Relaxed structures from a DFT study of interstitial H in amorphous Ga2O3

They can include metastable forms and reference structures, such as a clean host or a free molecule. Learned potentials proposed many of the starting structures, and made any amorphous part.

A periodic cell (72 Ga and 108 O atoms), relaxed in r2SCAN:
180
Lattice="12.8193 0 0 0 12.8193 0 0 0 12.8193" pbc="T T T"
O 12.083 9.569 0.059
Ga 8.215 9.458 0.164
O 10.695 2.288 0.329
O 2.776 12.633 0.259
O 8.142 3.901 0.538
Ga 11.541 3.897 0.531
Ga 6.444 1.711 0.624
O 1.709 9.931 0.64
O 5.707 0.03 0.69
Ga 4.621 6.2 0.67
O 0.237 7.065 0.727
O 4.899 7.976 0.682
O 8.13 11.238 0.709
Ga 1.652 1.17 0.792
O 10.549 12.215 0.899
Ga 3.196 10.955 1.059
Ga 2.041 4.709 1.177
O 6.417 5.505 1.306
Ga 11.331 6.81 1.408
O 0.14 0.344 1.495
O 2.096 2.836 1.513
O 8.03 8.36 1.527
Ga 11.228 1.071 1.616
Ga 0.274 9.078 1.685
O 10.939 5.085 1.824
O 3.68 5.342 1.969
Ga 7.001 7.047 2.132
O 4.832 10.617 2.114
Ga 9.091 12.018 2.164
O 6.507 2.422 2.286
Ga 7.382 4.053 2.298
O 12.101 2.841 2.465
O 11.514 8.218 2.519
Ga 5.577 12.331 2.592
O 1.071 5.046 2.744
O 12.488 10.517 2.828
O 4.384 1.028 2.897
O 2.399 11.403 2.914
O 9.888 0.808 2.958
O 1.559 8.359 2.98
Ga 1.095 2.984 3.111
Ga 0.547 12.142 3.052
O 7.365 12.264 3.087
O 5.477 7.301 3.194
Ga 5.287 9.16 3.207
O 8.926 3.919 3.377
Ga 10.861 3.937 3.428
O 1.659 1.051 3.484
O 9.497 10.766 3.496
Ga 5.111 2.652 3.597
Ga 1.523 6.611 3.644
O 8.11 6.633 3.613
Ga 4.446 5.51 3.695
Ga 10.977 9.587 3.718
O 6.033 4.439 3.765
Ga 2.235 9.758 4.011
Ga 3.231 0.058 4.061
O 6.943 9.482 4.103
O 3.608 3.679 4.171
O 3.959 9.238 4.465
Ga 7.872 11.062 4.474
O 12.455 0.056 4.566
Ga 8.795 5.277 4.629
O 4.897 12.065 4.556
O 3.079 6.406 4.653
Ga 8.121 8.141 4.675
Ga 9.792 1.256 4.763
O 10.671 5.376 4.761
O 9.929 8.332 4.835
O 11.028 2.685 4.923
O 1.032 3.119 4.972
O 0.497 6.814 5.229
O 1.497 10.8 5.244
Ga 0.887 1.218 5.334
O 5.798 2.085 5.264
O 11.619 10.062 5.465
Ga 5.887 0.309 5.688
O 8.481 2.141 5.749
Ga 2.655 3.651 5.738
O 2.56 0.552 5.828
Ga 11.79 11.825 5.927
O 7.478 12.248 5.861
Ga 11.726 6.282 5.974
O 10.126 12.663 5.979
Ga 6.805 3.382 6.131
O 7.812 4.986 6.107
Ga 4.213 8.709 6.21
O 7.364 7.672 6.339
O 8.617 10.038 6.318
Ga 11.713 3.191 6.546
Ga 1.952 6.773 6.469
Ga 10.361 9.227 6.538
O 2.43 8.574 6.59
O 5.395 4.592 6.785
O 5.49 9.897 6.808
O 0.075 1.823 6.959
O 12.431 4.815 6.964
O 2.497 5.049 6.959
Ga 6.474 6.147 6.992
Ga 1.553 10.523 7.015
O 10.829 7.46 7.185
O 3.268 2.694 7.267
O 4.863 7.291 7.274
Ga 7.195 9.283 7.332
Ga 8.837 11.778 7.256
O 0.173 11.932 7.328
O 5.029 0.275 7.395
Ga 3.221 0.815 7.545
Ga 8.918 2.086 7.53
O 7.351 2.931 7.92
O 10.461 3.013 7.943
O 3.109 11.24 7.875
Ga 5.246 11.355 7.916
Ga 4.033 4.257 8.025
O 10.473 10.627 7.976
O 0.851 6.867 8.106
O 7.224 11.149 8.294
O 8.99 0.463 8.387
O 0.596 9.818 8.496
Ga 0.317 1.292 8.681
Ga 0.335 5.205 8.728
O 6.771 5.836 8.842
Ga 12.071 11.124 8.894
Ga 10.661 7 8.966
Ga 4.268 7.396 9.033
O 2.067 0.835 9.088
O 7.415 8.759 9.093
Ga 6.836 4.007 9.289
O 11.378 5.332 9.322
O 3.662 5.668 9.269
Ga 0.928 8.234 9.318
O 2.905 8.588 9.298
O 11.847 0.213 9.373
O 5.08 3.364 9.432
Ga 3.165 10.376 9.537
O 12.808 3.038 9.617
O 4.999 10.673 9.642
Ga 10.124 0.554 9.825
Ga 10.901 3.608 9.76
O 9.179 6.837 9.97
O 11.745 8.077 9.979
Ga 6.905 10.38 10.009
Ga 7.221 7.188 10.115
O 9.89 2.239 10.451
O 1.151 5.335 10.462
O 5.327 7.753 10.476
O 2.04 11.196 10.736
O 7.766 3.876 10.829
O 12.175 10.861 10.823
O 4.185 0.602 10.876
Ga 4.537 2.428 10.925
Ga 2.332 0.207 10.987
Ga 3.403 5.151 10.995
O 6.781 12.029 10.993
O 2.923 3.37 11.077
O 9.679 12.186 11.099
Ga 1.054 3.299 11.185
O 1.183 8.28 11.169
Ga 9.351 5.924 11.599
Ga 11.093 8.505 11.646
O 6.94 9.4 11.649
O 10.406 4.392 11.702
O 1.181 1.465 11.774
O 7.569 6.381 11.813
Ga 0.856 10.065 11.791
O 5.015 5.353 11.884
Ga 0.971 6.595 11.941
O 9.697 9.678 11.887
Ga 5.144 12.126 11.883
Ga 5.186 8.878 11.986
Ga 9.108 2.826 12.111
Ga 8.17 12.411 12.114
Ga 10.882 11.167 12.207
O 5.62 2.861 12.313
Ga 6.747 4.662 12.264
O 4.3 10.52 12.257
O 2.596 5.891 12.559
O 10.447 7.053 12.599
O 8.082 1.315 12.659
O 0.426 4.204 12.719

A periodic cell (72 Ga, 1 H and 108 O atoms, charge +1), relaxed in r2SCAN:
181
Lattice="12.8193 0 0 0 12.8193 0 0 0 12.8193" pbc="T T T"
O 3.903 7.921 0.129
Ga 8.392 9.281 0.123
O 12.127 9.613 0.127
O 10.62 2.377 0.322
Ga 11.474 4.012 0.319
O 2.791 12.643 0.27
O 8.081 3.807 0.54
Ga 6.525 1.733 0.649
O 1.789 9.87 0.621
O 5.768 0.056 0.694
Ga 1.618 1.169 0.687
Ga 1.961 4.557 0.719
O 8.214 11.022 0.77
O 10.489 12.264 0.85
Ga 4.791 6.415 0.871
Ga 3.18 11.02 1.092
O 0.901 7.333 1.33
O 8.791 7.889 1.34
O 0.093 0.389 1.44
O 6.545 5.563 1.365
O 2.023 2.809 1.471
Ga 10.598 7.038 1.48
Ga 11.178 1.147 1.581
O 3.539 5.371 1.738
O 11.001 5.205 1.764
Ga 0.257 9.146 1.8
O 5.73 7.88 1.989
Ga 7.354 7.046 2.103
O 4.821 10.74 2.087
H 0.036 5.148 2.247
Ga 9.124 11.994 2.186
Ga 7.272 3.999 2.28
O 6.555 2.302 2.38
O 12.031 2.864 2.471
O 0.97 5.008 2.514
O 11.447 8.233 2.522
Ga 5.571 12.412 2.588
O 12.359 10.622 2.784
O 4.307 0.997 2.889
O 2.378 11.424 2.898
O 9.854 0.807 2.957
Ga 0.502 12.19 3.015
Ga 1.053 2.866 3.069
Ga 5.415 9.331 3.09
O 7.359 12.23 3.074
O 8.812 3.998 3.323
Ga 1.411 6.847 3.259
O 1.43 8.699 3.281
Ga 10.745 3.925 3.373
O 1.586 1.014 3.482
Ga 4.002 5.136 3.536
O 9.489 10.756 3.534
Ga 5.057 2.556 3.589
O 5.729 4.394 3.609
Ga 10.977 9.61 3.749
O 7.875 6.677 3.814
O 7.02 9.441 4.04
Ga 3.161 0.023 4.103
O 3.372 3.462 4.106
Ga 2.43 9.869 4.158
O 2.922 6.392 4.315
O 4.137 9.078 4.367
Ga 7.867 11.064 4.482
O 12.41 0.031 4.577
O 4.861 12.056 4.563
Ga 8.659 5.228 4.685
O 10.52 5.391 4.671
Ga 9.678 1.243 4.775
O 10.868 2.699 4.895
O 0.896 3.097 4.929
Ga 8.136 8.183 4.889
O 9.957 8.287 4.856
O 0.416 6.791 4.997
O 5.678 2.064 5.293
O 1.831 11.059 5.325
Ga 0.801 1.209 5.356
O 11.671 10.035 5.478
Ga 5.839 0.281 5.718
O 2.545 0.711 5.815
O 8.363 2.081 5.796
Ga 2.514 3.565 5.753
Ga 11.66 6.31 5.795
Ga 11.724 11.818 5.931
O 7.413 12.185 5.885
O 10.047 12.603 5.947
O 7.576 4.914 6.079
Ga 1.858 6.826 6.234
Ga 4.256 8.708 6.185
Ga 6.567 3.331 6.296
O 8.593 9.955 6.307
O 2.429 8.607 6.372
Ga 11.584 3.187 6.508
O 7.321 7.637 6.474
Ga 10.406 9.182 6.57
O 12.339 4.825 6.772
O 2.392 5.104 6.799
O 5.498 9.878 6.856
O 12.77 1.82 6.962
O 5.228 4.539 7.004
Ga 6.336 6.095 7.045
Ga 1.564 10.605 7.045
O 10.887 7.407 7.143
O 3.202 2.716 7.265
O 4.788 7.274 7.253
Ga 8.799 11.754 7.259
O 0.142 11.924 7.308
O 5.001 0.27 7.423
Ga 7.208 9.278 7.439
Ga 3.195 0.855 7.543
Ga 8.813 2.088 7.581
O 10.321 3.111 7.902
O 10.454 10.56 7.944
O 3.136 11.242 7.924
O 7.199 2.852 8.009
O 0.929 6.871 8.048
Ga 5.238 11.35 7.962
Ga 3.674 4.266 8.215
O 7.216 11.108 8.339
O 8.947 0.433 8.376
Ga 0.568 5.075 8.35
O 0.641 9.812 8.499
Ga 0.183 1.185 8.672
O 6.719 5.826 8.881
Ga 10.884 6.822 8.903
Ga 12.034 11.036 8.879
O 1.999 0.808 9.028
Ga 4.279 7.432 9.034
O 7.556 8.778 9.205
O 11.713 0.051 9.31
Ga 6.641 3.987 9.325
O 1.738 4.1 9.346
O 11.717 5.213 9.323
O 2.889 8.583 9.325
O 3.659 5.772 9.379
Ga 0.941 8.19 9.353
O 4.868 3.435 9.624
Ga 3.156 10.363 9.56
Ga 10.897 3.552 9.723
O 5.006 10.623 9.679
O 12.486 2.598 9.82
O 9.299 6.679 9.777
Ga 10.042 0.502 9.858
O 11.851 8.056 9.871
Ga 7.29 7.151 10.087
Ga 6.907 10.327 10.096
O 9.727 2.211 10.376
O 5.408 7.83 10.408
O 2.046 11.237 10.727
O 7.635 3.852 10.828
O 12.139 10.792 10.825
Ga 2.37 0.227 10.862
O 4.213 0.646 10.889
Ga 1.102 3.204 10.91
Ga 3.557 5.193 11.1
O 6.783 11.926 11.08
O 9.609 12.077 11.099
Ga 4.465 2.476 11.157
O 1.155 8.426 11.268
Ga 9.496 5.998 11.466
O 2.959 3.483 11.627
O 10.329 4.368 11.588
Ga 11.377 8.501 11.585
O 1.262 1.432 11.673
O 7.726 6.424 11.794
O 9.813 9.527 11.82
Ga 0.857 10.214 11.809
Ga 5.072 8.909 11.915
O 6.907 9.281 11.852
Ga 5.129 12.161 11.922
Ga 9.037 2.788 12.046
O 5.111 5.552 12.038
O 2.263 5.892 12.215
Ga 10.849 11.124 12.211
Ga 8.164 12.297 12.219
Ga 6.785 4.706 12.276
O 4.291 10.561 12.265
O 5.618 2.93 12.469
O 0.362 4.058 12.477
O 10.799 6.953 12.451
O 8.104 1.232 12.664
Ga 2.037 7.669 12.741

A periodic cell (72 Ga, 1 H and 108 O atoms, charge +1), relaxed in HSE06:
181
Lattice="12.8193 0 0 0 12.8193 0 0 0 12.8193" pbc="T T T"
O 3.909 7.903 0.117
Ga 8.389 9.293 0.121
O 12.136 9.6 0.119
O 10.611 2.392 0.333
Ga 11.464 4.024 0.317
O 2.796 12.647 0.291
O 8.063 3.807 0.529
Ga 6.525 1.737 0.643
O 1.784 9.887 0.632
O 5.768 0.062 0.691
Ga 1.617 1.166 0.681
Ga 1.945 4.561 0.737
O 8.225 11.034 0.759
O 10.498 12.266 0.846
Ga 4.789 6.399 0.861
Ga 3.175 11.026 1.102
O 0.928 7.345 1.34
O 8.774 7.894 1.331
O 6.547 5.58 1.357
O 0.092 0.409 1.457
O 2.002 2.809 1.471
Ga 10.583 7.045 1.478
Ga 11.174 1.152 1.576
O 3.542 5.356 1.727
O 11 5.217 1.761
Ga 0.26 9.147 1.802
O 5.715 7.886 2.002
Ga 7.339 7.062 2.104
O 4.81 10.749 2.1
H 0.032 5.159 2.246
Ga 9.131 11.996 2.18
Ga 7.267 4.009 2.27
O 6.556 2.313 2.367
O 12.017 2.874 2.479
O 0.962 5.017 2.508
O 11.434 8.243 2.51
Ga 5.572 12.418 2.582
O 12.358 10.623 2.78
O 4.321 1.008 2.893
O 2.373 11.429 2.922
O 9.864 0.8 2.958
Ga 0.502 12.19 3.02
Ga 1.028 2.849 3.062
Ga 5.4 9.335 3.099
O 7.36 12.233 3.06
O 8.811 4.027 3.309
Ga 1.421 6.851 3.267
O 1.414 8.7 3.298
Ga 10.738 3.935 3.376
O 1.588 1.016 3.484
Ga 4.005 5.13 3.522
O 9.48 10.755 3.524
Ga 5.075 2.562 3.596
O 5.734 4.4 3.588
Ga 10.972 9.615 3.743
O 7.88 6.698 3.808
O 7.008 9.453 4.046
Ga 3.171 0.037 4.09
O 3.401 3.467 4.123
Ga 2.417 9.867 4.173
O 2.933 6.389 4.292
O 4.128 9.09 4.38
Ga 7.86 11.074 4.466
O 12.425 0.028 4.587
O 4.865 12.074 4.557
Ga 8.658 5.248 4.673
O 10.52 5.392 4.681
Ga 9.695 1.239 4.776
O 10.869 2.706 4.898
O 0.912 3.091 4.921
Ga 8.128 8.199 4.89
O 9.944 8.302 4.855
O 0.423 6.773 5.009
O 5.705 2.066 5.294
O 1.801 11.03 5.348
Ga 0.816 1.207 5.355
O 11.653 10.041 5.47
Ga 5.843 0.282 5.719
Ga 2.516 3.585 5.744
O 2.551 0.695 5.812
O 8.38 2.075 5.793
Ga 11.669 6.294 5.808
Ga 11.73 11.815 5.933
O 7.415 12.183 5.875
O 10.054 12.6 5.944
O 7.577 4.922 6.062
Ga 4.255 8.695 6.193
Ga 6.585 3.336 6.295
Ga 1.847 6.822 6.255
O 8.591 9.956 6.32
O 2.439 8.58 6.387
Ga 11.592 3.176 6.51
O 7.318 7.645 6.47
Ga 10.403 9.183 6.564
O 12.348 4.811 6.782
O 2.419 5.115 6.792
O 5.488 9.872 6.863
O 12.78 1.813 6.958
O 5.249 4.538 7.008
Ga 6.349 6.098 7.049
O 10.894 7.408 7.142
Ga 1.559 10.611 7.069
O 3.191 2.728 7.259
O 4.806 7.274 7.267
Ga 8.795 11.749 7.251
O 0.13 11.915 7.321
O 4.988 0.258 7.414
Ga 7.2 9.283 7.439
Ga 3.199 0.875 7.533
Ga 8.822 2.077 7.572
O 10.333 3.088 7.902
O 10.458 10.55 7.944
O 3.135 11.219 7.938
O 7.221 2.859 7.999
Ga 5.221 11.341 7.964
O 0.921 6.863 8.065
Ga 3.698 4.272 8.198
O 7.203 11.11 8.336
O 8.955 0.426 8.368
Ga 0.545 5.076 8.377
O 0.641 9.81 8.515
Ga 0.181 1.178 8.667
O 6.738 5.821 8.877
Ga 10.882 6.835 8.905
Ga 12.028 11.032 8.885
O 2 0.8 9.013
Ga 4.28 7.421 9.041
O 7.539 8.782 9.202
O 11.713 0.05 9.312
Ga 6.648 3.983 9.316
O 11.687 5.211 9.314
O 2.892 8.571 9.326
O 1.721 4.123 9.369
O 3.678 5.755 9.384
Ga 0.946 8.19 9.361
O 4.881 3.415 9.602
Ga 3.154 10.348 9.571
Ga 10.899 3.54 9.721
O 5 10.619 9.682
O 12.492 2.597 9.811
O 9.302 6.706 9.782
Ga 10.043 0.5 9.854
O 11.862 8.041 9.893
Ga 7.285 7.154 10.082
Ga 6.893 10.327 10.09
O 9.739 2.205 10.384
O 5.407 7.83 10.41
O 2.056 11.234 10.739
Ga 2.369 0.225 10.844
O 7.636 3.844 10.82
O 12.145 10.802 10.835
O 4.206 0.638 10.895
Ga 1.101 3.2 10.916
Ga 4.471 2.468 11.137
Ga 3.544 5.175 11.101
O 6.776 11.916 11.085
O 9.61 12.086 11.101
O 1.182 8.43 11.271
Ga 9.489 5.997 11.457
O 2.963 3.462 11.606
O 10.324 4.371 11.587
Ga 11.366 8.5 11.593
O 1.267 1.422 11.668
O 7.719 6.409 11.774
O 9.819 9.538 11.831
Ga 0.86 10.207 11.815
Ga 5.076 8.907 11.918
O 6.907 9.28 11.851
Ga 5.124 12.158 11.929
Ga 9.033 2.788 12.045
O 5.102 5.531 12.034
O 2.26 5.876 12.222
Ga 10.85 11.13 12.207
Ga 8.16 12.302 12.209
Ga 6.779 4.699 12.259
O 4.3 10.556 12.278
O 5.624 2.916 12.444
O 0.355 4.052 12.48
O 10.774 6.959 12.452
O 8.101 1.233 12.656
Ga 2.044 7.655 12.739

A periodic cell (72 Ga, 1 H and 108 O atoms, charge +1), relaxed in r2SCAN:
181
Lattice="12.8193 0 0 0 12.8193 0 0 0 12.8193" pbc="T T T"
Ga 8.335 9.366 0.078
O 12.07 9.681 0.072
Ga 11.337 3.96 0.227
O 3.862 7.89 0.202
O 2.73 12.59 0.242
O 10.575 2.316 0.276
O 8.066 3.8 0.467
O 5.694 0.041 0.641
Ga 6.428 1.722 0.575
O 1.77 9.761 0.597
Ga 1.607 1.141 0.716
O 8.16 11.119 0.694
Ga 1.473 4.578 0.8
O 10.498 12.26 0.812
O 0.459 7.333 0.975
Ga 4.902 6.5 1.072
Ga 3.168 10.963 1.053
Ga 11.44 6.9 1.317
O 8.772 8.114 1.277
O 0.094 0.342 1.445
O 1.975 2.846 1.4
O 6.67 5.579 1.444
Ga 11.198 1.125 1.551
O 11.102 5.129 1.652
Ga 0.237 9.125 1.787
O 5.84 7.957 1.934
Ga 7.512 7.119 2.014
O 4.81 10.724 2.065
Ga 9.104 12.011 2.117
O 6.514 2.353 2.267
Ga 7.395 3.994 2.279
O 12.136 2.842 2.45
H 3.206 5.253 2.42
O 4.106 5.625 2.489
O 11.483 8.229 2.549
Ga 5.563 12.394 2.542
O 1.389 5.076 2.612
O 12.451 10.56 2.835
O 2.376 11.362 2.848
O 9.867 0.815 2.903
O 4.309 0.983 2.853
Ga 0.53 12.173 3.021
O 7.353 12.267 3.03
Ga 1.136 2.917 3.081
O 1.639 8.416 3.052
Ga 5.42 9.334 3.087
O 8.976 4.042 3.253
Ga 10.896 3.969 3.307
O 1.642 1.01 3.446
O 9.493 10.787 3.485
Ga 5.118 2.513 3.563
Ga 1.613 6.65 3.636
Ga 10.942 9.592 3.72
O 7.889 6.724 3.771
O 6.192 4.231 3.873
O 7.008 9.503 4.034
Ga 2.396 9.761 4.043
Ga 3.179 12.809 4.08
O 3.61 3.551 4.235
Ga 4.554 5.189 4.417
O 4.126 9.036 4.355
Ga 7.873 11.114 4.442
O 12.434 0.053 4.549
O 10.686 5.468 4.542
O 4.857 12.038 4.545
Ga 8.815 5.333 4.584
Ga 9.733 1.28 4.703
O 10.95 2.713 4.841
O 3.091 6.38 4.804
Ga 8.129 8.229 4.822
O 1.046 3.099 4.932
O 9.946 8.297 4.852
O 0.53 6.815 5.176
O 1.755 10.928 5.223
Ga 0.824 1.225 5.34
O 5.712 2.019 5.26
O 11.638 10.054 5.446
O 8.394 2.172 5.641
Ga 5.814 0.276 5.723
O 2.536 0.644 5.814
Ga 2.643 3.505 5.829
Ga 6.753 3.496 5.824
Ga 11.696 6.336 5.802
Ga 11.725 11.834 5.893
O 7.417 12.222 5.854
O 10.059 12.654 5.911
O 7.911 5.021 6.111
O 5.298 4.864 6.176
Ga 4.242 8.701 6.199
O 8.585 9.995 6.274
Ga 1.992 6.795 6.44
O 7.277 7.716 6.393
Ga 11.536 3.169 6.499
O 2.426 8.644 6.476
Ga 10.384 9.205 6.547
O 12.292 4.808 6.747
O 5.476 9.911 6.806
O 12.779 1.847 6.941
Ga 6.423 6.151 6.925
O 2.382 4.987 6.985
Ga 1.552 10.524 6.975
O 10.89 7.426 7.136
Ga 8.784 11.785 7.208
O 3.251 2.633 7.347
O 4.763 7.283 7.311
O 0.155 11.9 7.259
O 4.989 0.245 7.429
Ga 7.184 9.316 7.393
Ga 8.687 2.161 7.464
Ga 3.154 0.732 7.567
O 7.076 3.002 7.735
O 10.257 3.088 7.86
O 10.424 10.576 7.916
O 3.075 11.285 7.894
Ga 5.242 11.341 7.958
O 0.939 6.83 8.115
O 8.823 0.505 8.282
Ga 0.434 5.067 8.332
O 7.21 11.095 8.326
Ga 3.26 4.112 8.534
O 0.614 9.793 8.467
Ga 0.127 1.182 8.646
O 6.597 5.79 8.769
Ga 12.02 11.042 8.822
Ga 10.804 6.855 8.902
O 1.928 0.806 9.057
Ga 4.224 7.332 9.078
O 7.446 8.729 9.146
O 11.608 0.059 9.167
Ga 6.579 3.946 9.207
O 1.538 4.004 9.32
O 11.618 5.219 9.296
O 2.872 8.556 9.304
Ga 0.909 8.197 9.355
O 4.802 3.394 9.511
Ga 3.114 10.339 9.505
O 3.51 5.722 9.594
O 4.962 10.59 9.647
Ga 9.959 0.539 9.739
Ga 10.805 3.553 9.682
O 12.366 2.546 9.842
O 9.223 6.683 9.776
O 11.799 8.077 9.855
Ga 7.219 7.096 10.023
Ga 6.861 10.288 10.071
O 9.621 2.228 10.308
O 5.353 7.717 10.462
O 2.025 11.188 10.718
O 4.15 0.596 10.847
O 7.501 3.832 10.752
O 12.131 10.853 10.761
Ga 2.306 0.179 10.885
Ga 1.016 3.099 10.909
O 6.73 11.936 10.998
O 9.584 12.158 11.037
Ga 4.419 2.428 11.053
O 1.163 8.402 11.23
Ga 3.534 5.179 11.349
O 2.894 3.426 11.465
O 10.221 4.367 11.534
Ga 9.428 6.037 11.499
Ga 11.261 8.555 11.549
O 1.188 1.382 11.704
O 9.74 9.617 11.713
O 7.636 6.392 11.75
O 6.846 9.318 11.791
Ga 0.801 10.183 11.771
Ga 5.038 8.85 11.936
Ga 5.094 12.115 11.87
Ga 8.955 2.764 11.98
Ga 10.82 11.18 12.132
Ga 8.114 12.332 12.119
O 4.255 10.518 12.248
O 0.213 4.083 12.349
Ga 6.745 4.692 12.266
O 5.061 5.522 12.281
O 5.533 2.907 12.38
O 10.77 6.978 12.391
O 8.016 1.246 12.596
O 2.339 5.835 12.599
Ga 1.977 7.701 12.763

A periodic cell (72 Ga, 1 H and 108 O atoms, charge +1), relaxed in HSE06:
181
Lattice="12.8193 0 0 0 12.8193 0 0 0 12.8193" pbc="T T T"
Ga 8.327 9.386 0.07
O 12.076 9.68 0.062
Ga 11.333 3.969 0.223
O 3.866 7.876 0.194
O 10.567 2.33 0.287
O 2.725 12.588 0.257
O 8.05 3.803 0.457
O 5.692 0.053 0.639
Ga 6.427 1.733 0.567
O 1.77 9.763 0.602
Ga 1.6 1.137 0.709
O 8.168 11.139 0.679
Ga 1.471 4.576 0.807
O 10.503 12.265 0.804
O 0.458 7.343 0.969
Ga 4.906 6.495 1.081
Ga 3.163 10.965 1.058
Ga 11.448 6.903 1.313
O 8.735 8.136 1.27
O 1.958 2.841 1.399
O 6.678 5.597 1.449
O 0.09 0.358 1.461
Ga 11.192 1.129 1.547
O 11.121 5.133 1.649
Ga 0.236 9.126 1.786
Ga 7.497 7.14 2.027
O 5.817 7.957 1.961
O 4.799 10.732 2.076
Ga 9.11 12.012 2.109
O 6.507 2.374 2.252
Ga 7.394 4.009 2.272
H 3.21 5.254 2.427
O 12.129 2.849 2.462
O 4.11 5.617 2.493
O 11.474 8.238 2.535
Ga 5.565 12.401 2.533
O 1.405 5.084 2.609
O 12.451 10.56 2.83
O 9.875 0.808 2.904
O 4.323 0.994 2.857
O 2.373 11.364 2.868
Ga 0.529 12.17 3.025
O 7.353 12.268 3.015
Ga 1.121 2.897 3.078
O 1.631 8.41 3.061
Ga 5.405 9.343 3.102
O 8.979 4.069 3.239
Ga 10.893 3.978 3.311
O 1.644 1.008 3.446
O 9.484 10.785 3.473
Ga 5.135 2.519 3.569
Ga 1.623 6.646 3.645
Ga 10.935 9.593 3.713
O 7.898 6.742 3.774
O 6.2 4.233 3.872
O 6.998 9.513 4.041
Ga 2.384 9.758 4.048
Ga 3.189 0.003 4.064
O 3.631 3.55 4.252
Ga 4.562 5.186 4.418
O 4.115 9.047 4.369
Ga 7.866 11.123 4.423
O 4.862 12.053 4.537
O 12.447 0.049 4.556
Ga 8.819 5.349 4.577
O 10.689 5.467 4.553
Ga 9.745 1.276 4.703
O 10.947 2.718 4.844
O 3.099 6.376 4.805
Ga 8.121 8.243 4.83
O 1.063 3.085 4.928
O 9.934 8.311 4.851
O 0.538 6.793 5.184
O 1.71 10.883 5.237
Ga 0.837 1.217 5.341
O 5.738 2.019 5.257
O 11.62 10.058 5.436
O 8.407 2.168 5.637
Ga 5.819 0.276 5.721
O 2.537 0.617 5.807
Ga 2.647 3.514 5.827
Ga 6.763 3.504 5.821
Ga 11.707 6.321 5.815
O 7.42 12.215 5.844
Ga 11.73 11.828 5.892
O 10.065 12.649 5.904
O 7.919 5.026 6.099
O 5.319 4.875 6.165
Ga 4.239 8.693 6.209
O 8.583 9.99 6.29
Ga 1.994 6.784 6.445
O 7.274 7.721 6.395
Ga 11.543 3.157 6.5
O 2.433 8.62 6.5
Ga 10.382 9.205 6.541
O 12.3 4.794 6.758
O 5.469 9.903 6.816
O 12.783 1.835 6.937
Ga 6.434 6.153 6.927
O 2.405 4.989 6.986
Ga 1.546 10.512 6.989
O 10.897 7.424 7.134
Ga 8.784 11.78 7.198
O 3.23 2.63 7.345
O 4.775 7.284 7.324
O 0.144 11.885 7.267
O 4.977 0.23 7.417
Ga 7.178 9.319 7.398
Ga 8.693 2.156 7.455
Ga 3.153 0.736 7.554
O 7.093 3.009 7.728
O 10.265 3.071 7.858
O 10.43 10.57 7.913
O 3.071 11.264 7.897
Ga 5.231 11.333 7.958
O 0.94 6.819 8.127
O 8.835 0.502 8.272
O 7.197 11.097 8.325
Ga 0.42 5.069 8.351
Ga 3.254 4.11 8.537
O 0.614 9.788 8.482
Ga 0.129 1.177 8.642
O 6.612 5.785 8.766
Ga 12.016 11.04 8.825
Ga 10.804 6.865 8.902
O 1.928 0.791 9.044
Ga 4.223 7.325 9.083
O 7.434 8.734 9.148
O 11.613 0.06 9.172
Ga 6.578 3.942 9.198
O 1.536 4.016 9.326
O 11.598 5.217 9.289
O 2.873 8.547 9.314
Ga 0.912 8.192 9.361
O 4.804 3.38 9.492
Ga 3.107 10.33 9.507
O 3.529 5.71 9.604
O 4.952 10.592 9.649
Ga 9.961 0.54 9.732
Ga 10.809 3.545 9.676
O 12.378 2.552 9.83
O 9.228 6.705 9.78
O 11.807 8.063 9.874
Ga 7.216 7.098 10.017
Ga 6.843 10.29 10.068
O 9.637 2.226 10.315
O 5.352 7.718 10.462
O 7.496 3.824 10.742
O 2.033 11.185 10.727
O 12.135 10.86 10.763
Ga 2.306 0.175 10.87
O 4.142 0.594 10.858
Ga 1.019 3.099 10.912
Ga 4.42 2.424 11.037
O 6.722 11.932 11.002
O 9.584 12.168 11.034
O 1.177 8.405 11.232
O 2.9 3.423 11.45
Ga 3.534 5.176 11.359
O 10.219 4.374 11.534
Ga 9.426 6.04 11.493
Ga 11.253 8.557 11.556
O 1.198 1.379 11.696
O 7.634 6.378 11.73
O 9.744 9.628 11.72
O 6.838 9.324 11.788
Ga 0.802 10.176 11.771
Ga 5.034 8.849 11.934
Ga 5.09 12.115 11.877
Ga 8.952 2.77 11.977
Ga 10.819 11.186 12.124
Ga 8.112 12.344 12.105
Ga 6.742 4.69 12.248
O 5.058 5.511 12.295
O 4.262 10.517 12.261
O 5.535 2.901 12.357
O 0.214 4.074 12.355
O 10.75 6.988 12.401
O 8.009 1.255 12.584
O 2.331 5.829 12.597
Ga 1.978 7.697 12.763
